Relaxed structures: amorphous Al42Si38Hf20 oxynitride with 35% N

A learned potential made each cell by melting and quenching, and DFT then relaxed it at 0 K.

A cell of the glass, with its volume free (Al17Hf8N21O40Si15), relaxed in r2SCAN+rVV10:
101
Lattice="10.7764 0 0 0 10.7764 0 0 0 10.7764" pbc="T T T"
O 8.91 1.923 0.425
O 8.503 4.709 0.457
N 5.822 7.853 0.537
N 6.186 0.276 0.641
O 2.623 3.377 0.812
Al 1.868 5.012 0.792
O 3.597 0.921 1.016
Si 7.445 8.043 1.029
O 10.173 10.334 1.087
O 3.338 5.842 1.321
Si 0.704 0.367 1.498
Hf 9.844 3.425 1.475
Al 4.202 4.2 1.47
Al 4.714 6.925 1.623
O 7.971 6.788 1.845
O 0.743 4.489 2.045
Al 7.644 5.136 2.046
O 7.455 9.26 2.122
O 0.463 1.846 2.242
O 1.791 10.205 2.174
O 5.714 5.102 2.315
Si 6.485 10.528 2.338
Al 3.299 0.159 2.611
N 8.407 3.634 2.766
O 4.864 10.103 2.903
Al 1.701 3.04 3.048
O 3.421 3.825 3.081
N 4.959 7.327 3.394
N 7.141 0.612 3.62
Al 7.453 2.4 3.596
O 2.772 1.429 3.722
Si 5.718 5.952 3.852
O 7.349 5.824 4.015
O 5.803 2.665 4.157
Al 4.717 8.887 4.29
Al 4.417 3.574 4.518
O 0.721 3.31 4.624
O 8.965 7.884 4.727
O 3.062 8.98 4.781
Si 8.221 6.557 5.205
O 8.069 2.546 5.311
N 5.274 5.062 5.254
Si 3.092 1.471 5.387
O 4.404 0.572 5.637
Hf 6.338 0.995 5.636
N 2.548 5.792 5.62
O 5.874 9.138 5.637
N 3.282 3.064 5.806
Al 1.829 4.127 5.796
N 9.097 5.193 5.838
Hf 9.927 2.758 6.034
Hf 2.167 7.763 6.023
Al 9.97 8.459 6
O 0.668 9.4 5.963
O 1.758 0.965 6.083
O 0.223 6.957 6.131
Si 4.07 5.653 6.289
N 7.13 6.779 6.531
Hf 7.169 4.312 6.554
O 4.369 7.278 6.615
Si 5.907 7.986 6.809
N 10.098 0.847 6.915
Si 10.317 5.653 6.919
Si 0.799 10.769 6.88
O 5.933 2.736 6.95
O 7.408 0.357 7.175
N 0.582 4.262 7.21
N 9.112 9.005 7.507
O 8.771 3.342 7.58
Si 8.854 10.682 7.72
O 4.051 4.994 7.836
N 1.997 7.559 8.189
O 1.443 10.399 8.314
O 6.814 4.722 8.527
N 9.938 6.326 8.466
Hf 8.118 7.589 8.547
N 6.103 8.325 8.458
Al 3.056 6.121 8.828
Hf 5.188 3.255 8.873
Si 0.96 3.942 8.905
O 2.274 2.982 8.991
Si 0.613 6.976 9.128
Al 2.243 9.157 9.231
N 9.093 0.157 9.429
O 6.933 2.283 9.54
Hf 8.341 3.726 9.511
O 4.277 1.482 9.571
N 10.463 3.268 9.79
N 1.473 5.491 9.759
O 4.092 6.955 9.819
Si 5.078 8.234 9.831
Al 10.292 1.452 10.02
N 3.94 9.584 9.984
O 0.548 8.392 10.06
N 8.407 8.27 10.42
Al 9.786 9.399 10.439
Al 7.619 0.92 10.45
Al 2.686 2.022 10.451
Si 4.632 0.246 10.663
O 1.147 0.987 10.723
O 4.999 3.956 10.695

A cell of the glass, with its volume free (Al17Hf8N21O40Si15), relaxed in r2SCAN+rVV10:
101
Lattice="10.6863 0 0 0 10.6863 0 0 0 10.6863" pbc="T T T"
Al 0.022 2.632 0.171
O 7.06 9.732 0.4
Si 9.772 0.087 0.465
Si 6.136 4.062 0.546
N 0.683 0.729 0.635
N 6.038 2.262 0.602
O 0.615 6.44 0.671
O 8.394 6.906 0.702
Hf 9.659 5.404 0.823
O 7.807 4.098 0.855
O 2.879 7.639 0.934
O 3.027 0.131 0.988
Al 7.932 2.312 1.069
Hf 4.205 8.997 1.314
O 5.231 4.775 1.592
Hf 7.811 8.421 1.735
O 5.692 7.804 1.829
N 10.62 3.419 1.907
Si 1.694 0.452 1.99
N 9.193 10.237 1.98
Al 5.819 1.568 2.29
O 2.632 4.311 2.504
O 5.347 10.604 2.603
O 7.558 1.759 2.706
O 1.994 1.817 2.809
O 9.898 8.078 2.831
Si 1.427 3.342 2.88
O 10 5.695 2.926
Al 4.298 4.348 3
N 1.197 9.96 3.106
Si 10.195 9.671 3.226
O 5.068 2.727 3.345
Al 9.861 4.071 3.548
Si 0.025 6.942 3.648
Al 5.417 7.382 3.577
O 7.216 7.925 3.628
O 1.636 7.169 3.671
O 4.786 5.794 3.892
N 4.035 8.798 3.911
O 8.33 3.938 4.229
Al 2.208 8.801 4.156
Si 4.906 10.26 4.185
Al 7.993 2.265 4.375
N 0.8 3.801 4.508
O 4.085 0.891 4.682
O 9.79 9.481 4.854
O 9.527 1.655 5.017
Si 4.828 2.364 5.069
O 3.984 3.789 5.121
Al 7.024 8.505 5.226
O 6.523 2.068 5.345
N 6.195 10.076 5.286
N 10.516 6.866 5.357
Al 4.665 5.426 5.639
Hf 1.321 5.496 5.783
N 5.698 7.331 5.752
Si 9.822 8.258 6.002
O 2 9.245 5.956
Hf 0.176 2.491 6.147
O 8.236 7.859 6.261
N 3.092 6.276 6.432
N 1.871 1.438 6.738
Hf 4.045 8.1 6.668
O 4.735 2.032 6.8
Hf 6.292 0.576 6.918
Si 2.345 10.518 6.984
N 5.51 5.006 7.197
O 3.922 10.124 7.233
N 0.436 4.529 7.325
Hf 6.807 6.755 7.524
N 8.222 0.191 7.642
N 10.158 8.768 7.578
Al 3.258 2.321 7.662
O 9.471 2.739 7.772
O 3 3.969 8.06
N 8.161 5.167 8.05
Al 6.644 4.116 8.227
Al 3.923 5.539 8.177
Si 9.636 4.387 8.256
O 4.773 7.208 8.292
Si 8.712 9.436 8.393
O 6.816 2.374 8.531
O 1.634 10.351 8.616
Al 8.482 1.618 8.707
N 7.263 8.5 8.68
Si 0.461 9.145 8.908
O 5.919 0.14 8.989
Al 1.484 4.256 9.032
O 3.728 1.567 9.267
O 1.432 7.989 9.421
O 2.527 5.706 9.618
Al 5.457 1.689 9.657
O 5.75 4.473 9.731
Si 6.252 9.388 9.72
O 1.493 2.587 9.809
N 10.33 4.321 9.837
N 9.791 9.685 9.812
Al 2.215 0.932 10.082
O 4.754 8.995 10.159
N 9.05 1.591 10.512
Si 1.909 6.922 10.565

A cell of the glass, with its volume free (Al16Hf8N22O39Si16), relaxed in r2SCAN+rVV10:
101
Lattice="10.5985 0 0 0 10.5985 0 0 0 10.5985" pbc="T T T"
O 0.611 1.022 0.069
O 6.06 1.224 0.07
N 2.311 2.884 0.149
Hf 6.311 9.771 0.219
Al 9.198 7.479 0.306
Si 4.817 5.607 0.584
Hf 4.464 2.439 0.845
N 3.183 5.923 0.761
Si 1.06 8.295 0.85
O 3.174 0.305 0.933
O 9.26 2.012 0.966
O 7.815 4.057 1.087
N 10.146 8.946 1.11
O 5.905 6.576 1.311
O 5.073 4.199 1.374
Al 1.778 1.535 1.508
O 5.092 9.219 1.624
O 9.178 6.414 1.714
O 7.644 10.127 1.758
Hf 9.663 0.121 1.884
Si 8.761 3.152 2.062
N 2.252 8.179 2.074
O 1.174 5.689 2.22
Al 3.482 9.582 2.167
Si 2.709 6.507 2.293
O 3.014 2.39 2.616
N 0.829 0.614 2.828
O 5.381 1.76 2.765
Si 10.182 5.724 2.759
O 8.257 1.984 3.105
N 9.707 4.125 3.095
Hf 6.091 6.058 3.25
Al 7.416 9.3 3.278
N 3.856 6.191 3.532
Si 4.014 1.649 3.674
O 6.911 4.41 3.672
O 9.123 9.689 3.728
Al 6.77 1.399 3.838
N 3.386 10.572 3.786
O 7.141 7.733 3.95
O 10.313 6.777 4.067
Si 1.635 0.219 4.238
O 6.227 10.288 4.156
Al 10.186 8.571 4.525
Hf 8.485 3.651 4.87
O 1.175 9.316 4.952
Al 4.651 9.809 5.076
Si 3.981 6.557 5.199
N 4.391 1.974 5.296
O 3.639 8.199 5.274
N 7.186 2.17 5.397
O 5.638 6.395 5.378
N 1.585 1.258 5.592
Al 9.765 6.279 5.787
N 8.199 5.447 5.858
O 9.354 8.01 5.97
O 10.033 3.108 6.192
Hf 7.306 7.965 6.237
Si 5.835 2.334 6.34
Si 3.085 1.477 6.374
Al 2.408 8.976 6.35
O 5.709 9.231 6.436
N 3.387 5.766 6.543
Al 6.554 5.327 6.561
Al 0.093 1.55 6.672
N 0.498 5.563 6.658
N 3.596 10.415 6.685
O 9.774 0.129 6.878
N 5.712 3.865 7.073
Si 1.927 6.131 7.317
O 2.98 2.749 7.381
Al 0.462 3.976 7.504
N 1.812 7.838 7.635
N 5.819 1.195 7.656
O 6.668 6.739 7.687
O 7.767 9.206 7.715
Si 5.102 10.247 7.668
Hf 4.004 4.298 8.129
Si 9.077 10.012 8.139
N 0.364 2.335 8.438
N 1.985 5.001 8.648
O 10.128 8.915 8.743
O 2.568 0.747 8.906
Si 0.893 8.119 9.007
Al 6.358 2.161 9.142
N 4.892 9.569 9.216
O 8.702 0.447 9.349
O 8.007 3.051 9.308
Al 6.742 6.765 9.441
Si 1.589 1.84 9.546
O 4.883 3.102 9.568
O 5.248 5.741 9.593
O 8.22 5.84 9.741
Al 9.591 1.929 9.777
Al 3.273 10.112 9.868
O 1.88 9.013 10.088
Si 8.506 4.351 10.244
O 10.12 4.136 10.311
N 0.498 7.005 10.291
O 7.533 8.139 10.317
Hf 1.478 4.957 10.587

A cell of the glass, with its volume free (Al17Hf8N21O40Si15), relaxed in r2SCAN+rVV10:
101
Lattice="10.4463 0 0 0 10.4463 0 0 0 10.4463" pbc="T T T"
O 6.705 6.201 0.022
O 3.624 9.228 0.003
O 6.073 9.252 0.023
Si 7.428 10.117 0.042
Al 4.545 0.331 0.11
N 2.928 1.445 0.142
Si 8.372 6.323 0.107
Hf 4.896 7.501 0.193
O 0.718 3.015 0.321
N 9.127 4.754 0.358
O 8.772 9.355 0.367
Al 5.845 4.648 0.45
Si 1.507 6.693 0.473
N 0.725 8.249 0.472
N 7.168 1.245 0.57
O 5.21 2.996 0.74
Hf 1.917 10.016 0.871
Al 2.024 2.472 1.413
O 8.563 7.079 1.569
O 4.842 5.477 1.667
O 7.146 4.166 1.758
Al 9.736 8.5 1.751
O 4.73 0.323 1.935
Si 8.779 4.148 1.913
O 1.531 6.041 1.95
O 1.142 1.156 2.202
O 4.914 8.058 2.231
Hf 6.511 2.216 2.302
O 2.854 3.707 2.293
N 2.474 9.214 2.714
Si 4.114 9.465 2.727
O 9.239 10.104 2.707
N 9.058 2.736 2.754
Si 4.189 4.46 2.804
Al 10.036 1.228 2.959
O 9.487 5.15 3.121
Al 8.601 6.859 3.394
N 10.288 7.706 3.441
Al 0.759 6.05 3.519
O 7.47 8.349 3.519
N 5.157 3.257 3.602
N 6.958 0.702 3.656
O 4.013 5.672 3.989
Hf 5.636 7.207 4.036
Si 8.051 9.833 3.975
Al 1.385 8.598 4.059
Al 9.913 3.584 4.347
N 7.235 5.97 4.322
O 4.768 9.462 4.26
Si 5.8 0.227 4.809
O 10.233 1.769 4.761
N 1.05 4.601 4.825
O 1.977 7.068 4.906
O 9.228 9.914 5.135
Si 5.118 3.051 5.286
Al 2.784 5.274 5.309
O 1.487 9.701 5.406
O 6.853 9.627 5.539
Si 7.55 5.044 5.675
N 5.071 1.397 5.794
N 8.974 4.072 5.928
Si 9.67 0.782 5.969
O 3.959 4.013 6.006
O 5.235 7.187 6.012
N 6.396 3.838 6.193
O 8.15 1.267 6.555
O 10.111 6.593 6.71
Al 1.921 7.473 6.705
Hf 0.426 4.852 6.868
O 3.298 8.568 6.875
Al 7.873 2.953 6.996
Si 1.564 10.133 6.959
O 7.333 5.964 7.088
N 2.538 5.774 7.173
Si 4.788 8.23 7.231
Al 7.367 10.042 7.188
N 0.143 0.62 7.343
Al 4.453 0.759 7.449
Hf 5.172 5.291 7.384
O 8.536 8.809 7.514
O 5.52 9.666 7.519
Al 8.632 7.066 7.589
N 2.69 0.674 7.709
O 1.078 8.662 7.763
O 10.37 3.522 8.427
O 5.089 7.244 8.485
O 7.504 2.986 8.705
O 2.608 3.393 8.827
O 7.59 0.275 8.872
Hf 1.325 1.759 8.891
N 5.175 1.445 9.028
Al 2.785 5.215 9.011
Hf 10.025 9.022 9.117
N 4.749 4.64 9.215
N 9.071 7.115 9.308
Si 6.812 1.737 9.421
Al 4.083 2.833 9.73
N 1.072 5.565 9.679
O 0.481 0.24 9.978
Si 0.067 4.268 9.953
O 3.084 6.699 10.292

A cell of the glass, with its volume free (Al17Hf8N21O38Si14), relaxed in r2SCAN+rVV10:
98
Lattice="10.5195 0 0 0 10.5195 0 0 0 10.5195" pbc="T T T"
Si 1.541 6.278 0.01
O 8.692 0.492 0.345
O 6.845 9.073 0.495
Al 8.997 2.185 0.622
N 0.246 5.288 0.596
N 0.332 2.464 0.669
Al 0.375 8.946 0.756
Hf 9.072 6.34 0.857
N 4.62 5.204 0.979
Al 4.381 3.205 1.177
Si 8.115 9.784 1.204
N 1.612 7.554 1.259
N 9.224 8.405 1.343
O 4.419 8.877 1.326
O 2.657 3.678 1.544
O 7.416 5.623 1.579
Al 0.829 3.957 1.78
Hf 1.919 1.445 1.922
Si 5.953 5.196 2.001
N 1.068 10.042 2.04
O 3.967 1.706 2.287
O 8.627 2.583 2.321
N 5.897 3.512 2.436
Hf 2.934 8.827 2.553
N 7.915 10.098 2.849
Hf 3.269 5.343 2.901
O 9.546 6.413 2.917
O 1.281 5.211 3.023
Si 7.358 3.017 3.139
O 0.784 2.684 3.209
O 5.369 6.129 3.2
Al 0.861 6.889 3.195
Hf 8.677 8.364 3.557
Si 0.735 9.937 3.738
N 2.766 7.226 3.814
Hf 4.764 2.355 4.041
O 10.141 0.505 4.221
O 6.854 1.795 4.167
O 7.734 4.181 4.23
Al 8.704 5.589 4.229
N 2.303 10.24 4.233
Al 8.297 0.603 4.346
N 3.598 4.011 4.347
N 0.169 8.37 4.258
O 5.434 8.725 4.438
O 7.581 6.924 4.524
Al 5.833 7.004 4.647
Al 0.107 2.16 4.746
O 4.452 0.727 5.091
O 10.058 5.407 5.252
O 8.26 9.513 5.327
O 8.965 2.153 5.503
Al 3.329 7.452 5.633
Si 5.019 9.818 5.575
Si 4.258 4.649 5.804
O 1.379 1.968 5.913
O 5.513 3.55 5.851
N 4.727 6.265 5.904
Al 2.432 0.187 6.083
Al 0.564 8.146 6.127
Hf 7.476 3.306 6.384
N 3.838 9.046 6.543
O 1.905 7.007 6.581
O 6.253 10.267 6.573
Si 9.73 5.591 6.835
Si 7.59 9.343 6.824
O 0.907 9.787 6.817
O 3.06 4.38 6.938
N 8.117 5.08 7.149
N 9.747 7.362 7.096
Al 2.168 2.82 7.218
O 3.188 1.279 7.369
O 6.776 7.971 7.378
O 0.446 4.806 7.553
O 8.619 9.986 7.836
Al 1.966 5.678 7.883
O 6.763 2.519 8.047
Al 4.976 8.602 8.028
Al 10.286 10.352 8.124
Al 7.096 6.277 8.284
O 0.184 1.367 8.689
Si 9.901 7.629 8.74
O 2.075 3.082 8.935
N 5.935 4.993 9.068
Hf 3.985 1.164 9.199
O 0.752 6.857 9.163
N 4.945 9.973 9.278
Si 6.509 3.398 9.401
O 8.547 6.92 9.406
O 10.415 9.08 9.443
N 2.891 5.812 9.521
N 5.19 7.427 9.518
Si 1.18 2.023 9.79
Si 4.596 5.838 9.865
O 5.147 2.627 10.161
O 7.831 3.252 10.322
N 2.424 0.988 10.451
Si 5.334 8.852 10.502

A cell of the glass, with its volume free (Al17Hf8N21O40Si15), relaxed in r2SCAN+rVV10:
101
Lattice="10.5995 0 0 0 10.5995 0 0 0 10.5995" pbc="T T T"
N 6.277 6.02 0.148
N 9.603 5.414 0.221
N 2.084 2.064 0.335
Si 0.592 8.959 0.341
Al 4.534 5.1 0.353
O 4.581 10.51 0.427
Hf 3.824 8.273 0.642
Si 6.171 9.968 0.659
Si 2.164 3.744 0.785
N 8.34 7.676 0.987
O 10.141 1.574 1.121
Al 6.447 2.275 1.072
O 3.778 6.472 1.055
Al 3.524 1.195 1.178
Hf 9.547 3.558 1.432
Si 6.739 7.147 1.354
O 0.885 10.071 1.45
N 3.63 3.959 1.544
Si 9.633 6.629 1.467
O 0.368 7.657 1.46
O 6.912 0.527 1.621
N 5.795 8.565 1.56
N 7.482 3.659 1.671
O 0.995 4.045 2.017
O 4.987 1.996 2.106
O 2.941 8.595 2.38
O 2.645 0.916 2.706
Hf 0.581 1.052 2.845
Si 4.305 3.306 2.925
Si 6.9 4.711 2.919
N 6.938 6.417 2.855
N 9.722 5.817 3.003
O 9.634 2.513 3.387
O 5.408 4.358 3.387
Al 6.604 0.235 3.461
Al 0.909 5.158 3.547
Hf 1.143 8.475 3.483
Al 4.034 8.852 3.714
O 10.256 10.162 3.651
O 4.911 10.389 3.725
Al 6.753 7.762 4.082
O 7.549 9.408 4.119
O 7.244 1.651 4.246
N 1.646 6.695 4.218
N 7.823 4.397 4.298
Al 3.274 0.646 4.408
N 3.702 2.763 4.418
Si 8.373 2.804 4.436
Si 8.758 5.799 4.514
O 5.043 7.684 4.6
O 2.627 9.466 4.629
N 1.038 4.061 5.006
O 10.226 8.138 5.042
Al 9.227 9.59 4.979
N 1.639 1.258 5.175
Si 2.144 2.877 5.287
O 7.801 7.014 5.323
O 9.723 5.558 5.796
O 4.392 0.874 5.989
O 8.87 2.894 5.977
Al 4.593 2.646 6.103
Hf 0.851 6.769 6.175
O 9.628 0.108 6.291
Al 4.494 7.252 6.253
Al 10.467 3.942 6.499
O 3.005 3.218 6.781
O 4.275 8.917 6.809
Hf 0.93 0.531 7.097
N 2.956 6.605 7.054
Al 7.505 7.467 7.125
Al 9.11 1.625 7.156
O 5.885 6.716 7.191
O 7.396 9.229 7.157
Si 4.325 10.471 7.241
O 5.758 3.003 7.281
O 0.971 8.546 7.259
N 0.204 2.317 7.427
N 0.626 5.186 7.758
O 2.853 10.532 7.94
Hf 2.711 4.798 8.107
O 7.919 1.072 8.235
Hf 2.67 8.41 8.196
O 5.499 0.167 8.257
Si 7.066 10.328 8.334
Si 5.973 3.572 8.791
N 8.018 7.109 8.838
O 7.452 4.263 8.851
Al 5.582 6.501 8.976
N 4.705 4.779 9.068
O 0.513 0.427 9.304
O 4.421 7.829 9.294
Al 0.253 4.794 9.512
Al 7.944 5.56 9.893
O 9.956 8.823 9.913
N 7.202 9.615 9.914
O 5.88 2.502 10.049
O 10.326 3.13 10.039
Si 8.4 8.336 9.985
N 2.001 4.77 10.061
O 1.987 8.577 10.155
Si 0.533 1.663 10.303
